Relaxed structures from a DFT study of interstitial H at the Ga core of the 30° Shockley partial in GaAs (F-43m)

They can include metastable forms and reference structures, such as a clean host or a free molecule. Learned potentials proposed many of the starting structures, and made any amorphous part.

The defect in the perfect supercell (As288Ga288H, net moment 1 μB), relaxed in r2SCAN:
577
Lattice="20.8284 -19.6372 0 20.8284 19.6372 0 0 0 16.0337" pbc="T T T"
As 20.831 -17.182 0
Ga 23.145 -16.365 0.001
As 16.199 -13.911 0.001
As 23.143 -13.911 0
Ga 18.514 -13.092 0
Ga 25.457 -13.094 0
As 11.572 -10.638 0
As 18.514 -10.638 0
As 25.455 -10.64 0
Ga 13.886 -9.82 0
Ga 20.828 -9.82 0
Ga 27.768 -9.823 0
As 13.886 -7.365 0
As 20.827 -7.365 0
As 27.765 -7.37 0.001
Ga 30.078 -6.559 0.002
Ga 9.258 -6.546 0
Ga 16.2 -6.547 0
Ga 23.141 -6.547 0
As 9.258 -4.092 0
As 16.199 -4.092 0
As 23.14 -4.093 0
As 30.057 -4.105 0.01
As 37.053 -4.106 0.019
Ga 4.632 -3.273 0
Ga 11.572 -3.273 0
Ga 18.513 -3.274 0
Ga 25.454 -3.273 0
As 4.631 -0.818 0
As 11.572 -0.819 0
As 18.514 -0.82 0
As 25.455 -0.819 0
As 32.383 -0.806 0.027
As 39.35 -0.816 0
Ga 0.006 0 0.002
Ga 6.945 0 0
Ga 13.886 -0.001 0
Ga 20.828 -0.001 0
Ga 27.769 -0.001 0.002
As 34.714 2.448 -0.001
As 6.944 2.454 0
As 13.886 2.454 0
As 20.829 2.453 0
As 27.771 2.454 0
Ga 9.258 3.273 0
Ga 16.2 3.272 -0.001
Ga 23.142 3.272 0
Ga 30.085 3.273 -0.001
Ga 37.028 3.272 0
As 9.258 5.727 0
As 16.201 5.727 0
As 23.143 5.727 0
As 30.085 5.728 -0.001
Ga 11.572 6.547 0
Ga 18.515 6.544 0
Ga 25.457 6.545 0
Ga 32.4 6.544 -0.001
As 11.572 9.003 -0.001
As 18.516 8.998 0
As 25.458 9 0
Ga 13.888 9.819 0.002
Ga 20.83 9.817 0
Ga 27.772 9.819 0
As 13.888 12.277 0.002
As 20.831 12.272 0
As 27.772 12.273 0
Ga 16.207 13.078 0.005
Ga 23.145 13.091 0
As 23.147 15.546 0
Ga 18.532 16.366 0.006
Ga 32.348 -3.264 0.087
Ga 19.672 -16.366 2.004
As 19.671 -13.911 2.004
As 26.615 -13.911 2.004
Ga 15.043 -13.092 2.004
Ga 21.985 -13.093 2.004
As 15.043 -10.637 2.005
As 21.985 -10.638 2.005
As 28.928 -10.639 2.004
Ga 10.415 -9.819 2.004
Ga 17.357 -9.819 2.004
Ga 24.299 -9.82 2.005
As 10.415 -7.365 2.004
As 17.356 -7.365 2.004
As 24.297 -7.366 2.005
As 31.242 -7.367 2.006
Ga 33.559 -6.56 2.01
Ga 12.729 -6.547 2.004
Ga 19.67 -6.547 2.004
Ga 26.611 -6.547 2.006
As 5.788 -4.091 2.004
As 12.729 -4.092 2.004
As 19.67 -4.092 2.004
As 26.603 -4.092 2.008
As 33.562 -4.106 2.03
Ga 8.102 -3.273 2.004
Ga 15.043 -3.274 2.004
Ga 21.983 -3.274 2.004
Ga 28.913 -3.271 2.014
Ga 35.874 -3.27 2.006
As 1.162 -0.819 2.006
As 8.102 -0.819 2.004
As 15.043 -0.819 2.004
As 21.984 -0.82 2.004
As 28.924 -0.816 2.009
As 35.873 -0.818 2.005
Ga 3.475 0 2.005
Ga 10.416 -0.001 2.004
Ga 17.357 -0.001 2.003
Ga 24.298 -0.001 2.004
Ga 31.233 0.023 2.017
Ga 38.189 -0.002 2.004
As 3.474 2.454 2.005
As 10.415 2.454 2.004
As 17.357 2.453 2.003
As 24.299 2.454 2.004
As 31.237 2.471 2.012
As 38.186 2.453 2.004
Ga 5.788 3.272 2.005
Ga 12.729 3.272 2.004
Ga 19.671 3.271 2.004
Ga 26.614 3.273 2.004
Ga 33.557 3.272 2.003
As 12.73 5.727 2.004
As 19.672 5.726 2.004
As 26.614 5.727 2.004
As 33.557 5.727 2.004
Ga 8.101 6.544 2.005
Ga 15.045 6.542 2.006
Ga 21.986 6.545 2.004
Ga 28.928 6.546 2.003
As 15.046 8.996 2.006
As 21.987 8.999 2.004
As 28.928 9.001 2.004
Ga 10.414 9.816 2.005
Ga 17.36 9.813 2.007
Ga 24.301 9.818 2.004
As 17.363 12.267 2.009
As 24.302 12.273 2.004
Ga 19.676 13.09 2.005
Ga 26.616 13.092 2.004
As 19.682 15.545 2.01
Ga 21.994 16.364 2.007
As 20.829 -17.184 4.008
Ga 23.144 -16.365 4.008
As 16.2 -13.911 4.008
As 23.143 -13.911 4.008
Ga 18.514 -13.093 4.008
Ga 25.457 -13.092 4.008
As 11.572 -10.637 4.008
As 18.513 -10.638 4.009
As 25.457 -10.638 4.009
Ga 13.886 -9.819 4.008
Ga 20.827 -9.82 4.009
Ga 27.771 -9.82 4.008
As 13.885 -7.365 4.008
As 20.826 -7.366 4.009
As 27.77 -7.365 4.009
Ga 9.258 -6.546 4.008
Ga 16.199 -6.547 4.008
Ga 23.14 -6.547 4.009
Ga 30.084 -6.547 4.009
As 9.259 -4.092 4.008
As 16.199 -4.092 4.008
As 23.137 -4.093 4.01
As 30.082 -4.092 4.01
As 37.031 -4.094 4.009
Ga 4.633 -3.273 4.009
Ga 11.573 -3.274 4.008
Ga 18.512 -3.274 4.008
Ga 25.449 -3.273 4.011
Ga 32.396 -3.271 4.019
As 4.632 -0.819 4.009
As 11.572 -0.819 4.008
As 18.513 -0.82 4.008
As 25.452 -0.818 4.01
As 32.396 -0.816 4.01
As 39.345 -0.819 4.009
Ga 0.002 -0.001 4.009
Ga 6.946 0 4.009
Ga 13.886 -0.001 4.008
Ga 20.827 -0.001 4.008
Ga 27.765 0.001 4.01
Ga 34.712 -0.002 4.009
As 6.944 2.454 4.009
As 13.887 2.453 4.008
As 20.828 2.453 4.008
As 27.769 2.456 4.01
As 34.714 2.453 4.008
Ga 9.258 3.272 4.009
Ga 16.201 3.269 4.009
Ga 23.142 3.272 4.008
Ga 30.081 3.282 4.014
Ga 37.028 3.271 4.008
As 9.258 5.726 4.009
As 16.202 5.723 4.009
As 23.143 5.727 4.008
As 30.083 5.734 4.011
Ga 11.572 6.544 4.009
Ga 18.516 6.542 4.009
Ga 25.457 6.546 4.008
Ga 32.4 6.545 4.008
As 11.573 8.998 4.009
As 18.518 8.996 4.01
As 25.458 9 4.008
Ga 13.888 9.812 4.01
Ga 20.831 9.817 4.009
Ga 27.771 9.82 4.007
As 13.889 12.267 4.013
As 20.832 12.271 4.009
As 27.772 12.274 4.008
Ga 16.202 13.089 4.009
Ga 23.146 13.09 4.009
As 23.149 15.545 4.011
Ga 18.517 16.363 4.009
Ga 19.672 -16.366 6.013
As 19.671 -13.911 6.013
As 26.615 -13.91 6.013
Ga 15.043 -13.093 6.013
Ga 21.985 -13.093 6.013
As 15.042 -10.638 6.013
As 21.985 -10.638 6.013
As 28.929 -10.638 6.013
Ga 10.415 -9.819 6.013
Ga 17.356 -9.82 6.013
Ga 24.299 -9.82 6.013
As 10.415 -7.364 6.013
As 17.356 -7.365 6.013
As 24.298 -7.365 6.013
As 31.242 -7.365 6.013
Ga 12.729 -6.546 6.013
Ga 19.669 -6.547 6.013
Ga 26.612 -6.546 6.013
Ga 33.557 -6.548 6.013
As 5.79 -4.092 6.013
As 12.729 -4.092 6.013
As 19.667 -4.093 6.013
As 26.61 -4.092 6.013
As 33.559 -4.092 6.013
Ga 8.103 -3.273 6.013
Ga 15.043 -3.274 6.013
Ga 21.98 -3.274 6.013
Ga 28.924 -3.272 6.013
Ga 35.874 -3.273 6.013
As 1.16 -0.819 6.013
As 8.103 -0.819 6.013
As 15.043 -0.819 6.013
As 21.982 -0.819 6.013
As 28.926 -0.817 6.013
As 35.872 -0.819 6.013
Ga 3.474 0 6.013
Ga 10.416 -0.001 6.013
Ga 17.357 -0.002 6.013
Ga 24.295 0 6.013
Ga 31.241 0.002 6.013
Ga 38.187 -0.001 6.013
As 3.473 2.454 6.013
As 10.416 2.454 6.013
As 17.358 2.451 6.013
As 24.297 2.455 6.013
As 31.24 2.457 6.013
As 38.186 2.453 6.013
Ga 5.787 3.272 6.013
Ga 12.73 3.271 6.013
Ga 19.672 3.27 6.013
Ga 26.611 3.274 6.013
Ga 33.556 3.272 6.013
As 12.73 5.725 6.013
As 19.673 5.724 6.013
As 26.613 5.729 6.013
As 33.557 5.727 6.013
Ga 8.101 6.545 6.013
Ga 15.045 6.541 6.013
Ga 21.987 6.544 6.013
Ga 28.925 6.553 6.013
As 15.046 8.994 6.013
As 21.988 8.998 6.013
As 28.927 9.005 6.013
Ga 10.415 9.817 6.013
Ga 17.359 9.815 6.013
Ga 24.302 9.818 6.013
As 17.36 12.271 6.013
As 24.303 12.272 6.013
Ga 19.674 13.09 6.013
Ga 26.617 13.091 6.013
As 19.674 15.544 6.013
Ga 21.989 16.364 6.013
As 20.829 -17.184 8.017
Ga 23.144 -16.365 8.017
As 16.2 -13.911 8.017
As 23.143 -13.911 8.017
Ga 18.514 -13.093 8.017
Ga 25.457 -13.092 8.017
As 11.572 -10.637 8.017
As 18.513 -10.638 8.017
As 25.457 -10.638 8.017
Ga 13.886 -9.819 8.017
Ga 20.827 -9.82 8.017
Ga 27.771 -9.82 8.017
As 13.885 -7.365 8.017
As 20.826 -7.366 8.017
As 27.77 -7.365 8.016
Ga 9.258 -6.546 8.017
Ga 16.199 -6.547 8.017
Ga 23.14 -6.547 8.016
Ga 30.084 -6.547 8.016
As 9.259 -4.092 8.017
As 16.199 -4.092 8.017
As 23.137 -4.093 8.015
As 30.082 -4.092 8.015
As 37.031 -4.094 8.017
Ga 4.633 -3.273 8.016
Ga 11.573 -3.274 8.017
Ga 18.512 -3.274 8.018
Ga 25.449 -3.273 8.014
Ga 32.396 -3.271 8.007
As 4.632 -0.819 8.016
As 11.572 -0.819 8.017
As 18.513 -0.82 8.018
As 25.452 -0.818 8.015
As 32.396 -0.816 8.015
As 39.345 -0.819 8.017
Ga 0.002 -0.001 8.017
Ga 6.946 0 8.016
Ga 13.886 -0.001 8.017
Ga 20.827 -0.001 8.017
Ga 27.765 0.001 8.015
Ga 34.712 -0.002 8.016
As 6.944 2.454 8.017
As 13.887 2.453 8.017
As 20.828 2.453 8.018
As 27.769 2.456 8.016
As 34.714 2.453 8.017
Ga 9.258 3.272 8.017
Ga 16.201 3.269 8.017
Ga 23.142 3.272 8.018
Ga 30.081 3.282 8.011
Ga 37.028 3.271 8.017
As 9.258 5.726 8.017
As 16.202 5.723 8.016
As 23.143 5.727 8.017
As 30.083 5.734 8.014
Ga 11.572 6.544 8.017
Ga 18.516 6.542 8.016
Ga 25.457 6.546 8.017
Ga 32.4 6.545 8.017
As 11.573 8.998 8.016
As 18.518 8.996 8.015
As 25.458 9 8.018
Ga 13.888 9.812 8.015
Ga 20.831 9.817 8.017
Ga 27.771 9.82 8.018
As 13.889 12.267 8.013
As 20.832 12.271 8.016
As 27.772 12.274 8.018
Ga 16.202 13.089 8.016
Ga 23.146 13.09 8.016
As 23.149 15.545 8.015
Ga 18.517 16.363 8.016
Ga 19.672 -16.366 10.021
As 19.671 -13.911 10.021
As 26.615 -13.911 10.021
Ga 15.043 -13.092 10.021
Ga 21.985 -13.093 10.021
As 15.043 -10.637 10.021
As 21.985 -10.638 10.021
As 28.928 -10.639 10.021
Ga 10.415 -9.819 10.021
Ga 17.357 -9.819 10.021
Ga 24.299 -9.82 10.021
As 10.415 -7.365 10.021
As 17.356 -7.365 10.021
As 24.297 -7.366 10.02
As 31.242 -7.367 10.019
Ga 33.559 -6.559 10.015
Ga 12.729 -6.547 10.021
Ga 19.67 -6.547 10.021
Ga 26.611 -6.547 10.02
As 5.788 -4.091 10.021
As 12.729 -4.092 10.021
As 19.67 -4.092 10.021
As 26.603 -4.092 10.017
As 33.562 -4.106 9.995
Ga 8.102 -3.273 10.021
Ga 15.043 -3.274 10.021
Ga 21.983 -3.274 10.021
Ga 28.913 -3.271 10.011
Ga 35.874 -3.27 10.019
As 1.162 -0.819 10.02
As 8.102 -0.819 10.021
As 15.043 -0.819 10.021
As 21.984 -0.82 10.021
As 28.924 -0.816 10.016
As 35.873 -0.818 10.02
Ga 3.475 0 10.02
Ga 10.416 -0.001 10.021
Ga 17.357 -0.001 10.022
Ga 24.298 -0.001 10.021
Ga 31.233 0.023 10.008
Ga 38.189 -0.002 10.022
As 3.474 2.454 10.021
As 10.415 2.454 10.021
As 17.357 2.453 10.022
As 24.299 2.454 10.021
As 31.237 2.471 10.013
As 38.186 2.453 10.021
Ga 5.788 3.272 10.021
Ga 12.729 3.272 10.021
Ga 19.671 3.271 10.021
Ga 26.614 3.273 10.021
Ga 33.557 3.272 10.022
As 12.729 5.727 10.021
As 19.672 5.726 10.021
As 26.614 5.727 10.021
As 33.557 5.727 10.021
Ga 8.101 6.544 10.021
Ga 15.045 6.542 10.02
Ga 21.986 6.545 10.021
Ga 28.928 6.546 10.022
As 15.046 8.996 10.019
As 21.987 8.999 10.021
As 28.928 9.001 10.022
Ga 10.414 9.816 10.02
Ga 17.36 9.813 10.019
Ga 24.301 9.818 10.021
As 17.363 12.267 10.017
As 24.302 12.273 10.021
Ga 19.676 13.09 10.02
Ga 26.616 13.092 10.021
As 19.682 15.545 10.016
Ga 21.994 16.364 10.018
Ga 32.348 -3.264 11.938
As 20.831 -17.182 12.025
Ga 23.145 -16.365 12.025
As 16.199 -13.911 12.025
As 23.143 -13.911 12.025
Ga 18.514 -13.092 12.025
Ga 25.457 -13.094 12.025
As 11.572 -10.638 12.025
As 18.514 -10.638 12.025
As 25.455 -10.64 12.025
Ga 13.886 -9.82 12.025
Ga 20.828 -9.82 12.025
Ga 27.768 -9.823 12.025
As 13.886 -7.365 12.025
As 20.827 -7.365 12.025
As 27.765 -7.37 12.024
Ga 30.078 -6.559 12.023
Ga 9.258 -6.546 12.025
Ga 16.2 -6.547 12.025
Ga 23.141 -6.547 12.025
As 9.258 -4.092 12.025
As 16.199 -4.092 12.025
As 23.14 -4.093 12.025
As 30.057 -4.105 12.015
As 37.054 -4.106 12.007
Ga 4.632 -3.273 12.025
Ga 11.572 -3.273 12.025
Ga 18.513 -3.274 12.025
Ga 25.454 -3.273 12.025
As 4.631 -0.818 12.025
As 11.572 -0.819 12.025
As 18.514 -0.82 12.026
As 25.455 -0.819 12.025
As 32.383 -0.806 11.998
As 39.35 -0.816 12.025
Ga 0.006 0 12.023
Ga 6.945 0 12.025
Ga 13.886 -0.001 12.025
Ga 20.828 -0.001 12.025
Ga 27.769 -0.001 12.023
Ga 34.713 -0.011 12.028
As 34.714 2.448 12.026
As 6.944 2.454 12.025
As 13.886 2.454 12.025
As 20.829 2.453 12.025
As 27.771 2.454 12.025
Ga 9.258 3.273 12.025
Ga 16.2 3.272 12.026
Ga 23.142 3.272 12.025
Ga 30.085 3.273 12.027
Ga 37.028 3.272 12.025
As 9.258 5.727 12.025
As 16.201 5.727 12.026
As 23.143 5.727 12.025
As 30.085 5.728 12.026
Ga 11.572 6.547 12.025
Ga 18.515 6.544 12.025
Ga 25.457 6.545 12.026
Ga 32.4 6.544 12.026
As 11.572 9.003 12.026
As 18.516 8.998 12.025
As 25.458 9 12.025
Ga 13.888 9.819 12.024
Ga 20.83 9.817 12.025
Ga 27.772 9.819 12.025
As 13.888 12.277 12.024
As 20.831 12.272 12.025
As 27.772 12.273 12.025
Ga 16.207 13.078 12.02
Ga 23.145 13.091 12.025
As 23.147 15.546 12.025
Ga 18.532 16.366 12.019
Ga 19.68 -16.356 14.03
As 19.675 -13.904 14.03
As 26.613 -13.912 14.03
Ga 15.042 -13.093 14.03
Ga 21.988 -13.089 14.03
As 15.043 -10.639 14.03
As 21.986 -10.636 14.03
As 28.926 -10.64 14.03
Ga 10.415 -9.819 14.03
Ga 17.357 -9.82 14.03
Ga 24.3 -9.819 14.03
As 10.415 -7.365 14.03
As 17.356 -7.365 14.03
As 24.298 -7.365 14.03
As 31.24 -7.36 14.03
Ga 12.729 -6.546 14.03
Ga 19.67 -6.547 14.03
Ga 26.612 -6.547 14.03
Ga 33.557 -6.524 14.03
As 5.788 -4.091 14.03
As 12.729 -4.092 14.03
As 19.67 -4.093 14.03
As 26.612 -4.093 14.03
As 33.558 -3.801 14.029
Ga 8.102 -3.273 14.03
Ga 15.043 -3.274 14.03
Ga 21.983 -3.274 14.03
Ga 28.925 -3.27 14.03
Ga 35.976 -3.264 14.029
H 33.56 -2.181 14.029
As 1.16 -0.818 14.03
As 8.102 -0.819 14.03
As 15.043 -0.819 14.03
As 21.985 -0.82 14.03
As 28.926 -0.818 14.03
As 35.905 -0.806 14.03
Ga 3.474 0 14.03
Ga 10.416 0 14.03
Ga 17.357 -0.001 14.03
Ga 24.299 -0.001 14.03
Ga 31.245 -0.01 14.03
Ga 38.204 0.021 14.03
As 31.243 2.449 14.03
As 3.473 2.454 14.03
As 10.415 2.454 14.03
As 17.358 2.453 14.03
As 24.3 2.454 14.03
As 38.196 2.47 14.03
Ga 5.787 3.271 14.03
Ga 12.729 3.273 14.03
Ga 19.672 3.271 14.03
Ga 26.614 3.272 14.03
Ga 33.557 3.269 14.03
As 12.729 5.728 14.03
As 19.672 5.726 14.03
As 26.614 5.727 14.03
As 33.557 5.724 14.03
Ga 8.099 6.543 14.03
Ga 15.043 6.547 14.03
Ga 21.986 6.545 14.03
Ga 28.928 6.547 14.03
As 15.043 9.002 14.03
As 21.987 8.999 14.03
As 28.928 9.001 14.03
Ga 10.412 9.82 14.03
Ga 17.359 9.815 14.03
Ga 24.301 9.818 14.03
As 17.361 12.269 14.03
As 24.302 12.273 14.03
Ga 19.675 13.09 14.03
Ga 26.616 13.092 14.03
As 19.678 15.545 14.03
Ga 21.991 16.364 14.03
Ga 34.713 -0.011 16.031
